Relaxed structures: Cu3AsS4

In Cu3AsS4, one As atom in 4 was replaced by P or Bi. All runs used one cell of 32 atoms, in which the atoms and the lattice relaxed.

P substituting for As in Cu3AsS4 (I-42m), 1 in 4, relaxed in r2SCAN:
{"group": "I-4m2", "cell": {"a": 7.416, "c": 20.817}, "sites": [["As", "2a", 0, 0, 0], ["As", "2c", 0, 0.5, 0.25], ["As", "2d", 0, 0.5, 0.75], ["Cu", "4e", 0, 0, 0.2473], ["Cu", "4f", 0, 0.5, 0.5018], ["Cu", "16j", 0.2466, 0.2479, 0.6239], ["P", "2b", 0, 0, 0.5], ["S", "8i", 0, 0.2319, 0.4417], ["S", "8i", 0, 0.2468, 0.9369], ["S", "8i", 0, 0.2506, 0.6879], ["S", "8i", 0, 0.2564, 0.1851]]}

P substituting for As in Cu3AsS4 (I-42m), 1 in 4, relaxed in PBEsol:
{"group": "I-4m2", "cell": {"a": 7.362, "c": 20.68}, "sites": [["As", "2a", 0, 0, 0], ["As", "2c", 0, 0.5, 0.25], ["As", "2d", 0, 0.5, 0.75], ["Cu", "4e", 0, 0, 0.2472], ["Cu", "4f", 0, 0.5, 0.5014], ["Cu", "16j", 0.2465, 0.2475, 0.6238], ["P", "2b", 0, 0, 0.5], ["S", "8i", 0, 0.2353, 0.4411], ["S", "8i", 0, 0.2463, 0.6873], ["S", "8i", 0, 0.2505, 0.9361], ["S", "8i", 0, 0.2528, 0.1842]]}

P substituting for As in Cu3AsS4 (I-42m), 1 in 4, relaxed in r2SCAN+rVV10:
{"group": "I-4m2", "cell": {"a": 7.383, "c": 20.728}, "sites": [["As", "2a", 0, 0, 0], ["As", "2c", 0, 0.5, 0.25], ["As", "2d", 0, 0.5, 0.75], ["Cu", "4e", 0, 0, 0.2472], ["Cu", "4f", 0, 0.5, 0.5014], ["Cu", "16j", 0.2465, 0.2476, 0.6239], ["P", "2b", 0, 0, 0.5], ["S", "8i", 0, 0.2327, 0.4415], ["S", "8i", 0, 0.2475, 0.9368], ["S", "8i", 0, 0.2498, 0.6879], ["S", "8i", 0, 0.2558, 0.1849]]}

Bi substituting for As in Cu3AsS4 (I-42m), 1 in 4, relaxed in r2SCAN:
{"group": "I-4m2", "cell": {"a": 7.496, "c": 21.268}, "sites": [["As", "2a", 0, 0, 0], ["As", "2c", 0, 0.5, 0.25], ["As", "2d", 0, 0.5, 0.75], ["Bi", "2b", 0, 0, 0.5], ["Cu", "4e", 0, 0, 0.2559], ["Cu", "4f", 0, 0.5, 0.0001], ["Cu", "16j", 0.2439, 0.2451, 0.1276], ["S", "8i", 0, 0.2439, 0.1918], ["S", "8i", 0, 0.2484, 0.937], ["S", "8i", 0, 0.257, 0.6848], ["S", "8i", 0, 0.2763, 0.4281]]}

Bi substituting for As in Cu3AsS4 (I-42m), 1 in 4, relaxed in PBEsol:
{"group": "I-4m2", "cell": {"a": 7.445, "c": 21.096}, "sites": [["As", "2a", 0, 0, 0], ["As", "2c", 0, 0.5, 0.25], ["As", "2d", 0, 0.5, 0.75], ["Bi", "2b", 0, 0, 0.5], ["Cu", "4e", 0, 0, 0.2561], ["Cu", "4f", 0, 0.5, 0.501], ["Cu", "16j", 0.2437, 0.245, 0.1275], ["S", "8i", 0, 0.2386, 0.1908], ["S", "8i", 0, 0.2519, 0.6837], ["S", "8i", 0, 0.2528, 0.9359], ["S", "8i", 0, 0.2801, 0.4278]]}

Bi substituting for As in Cu3AsS4 (I-42m), 1 in 4, relaxed in r2SCAN+rVV10:
{"group": "I-4m2", "cell": {"a": 7.461, "c": 21.176}, "sites": [["As", "2a", 0, 0, 0], ["As", "2c", 0, 0.5, 0.25], ["As", "2d", 0, 0.5, 0.75], ["Bi", "2b", 0, 0, 0.5], ["Cu", "4e", 0, 0, 0.2564], ["Cu", "4f", 0, 0.5, 0.5003], ["Cu", "16j", 0.2435, 0.2448, 0.1277], ["S", "8i", 0, 0.2428, 0.1918], ["S", "8i", 0, 0.2491, 0.9368], ["S", "8i", 0, 0.2565, 0.6845], ["S", "8i", 0, 0.2772, 0.428]]}
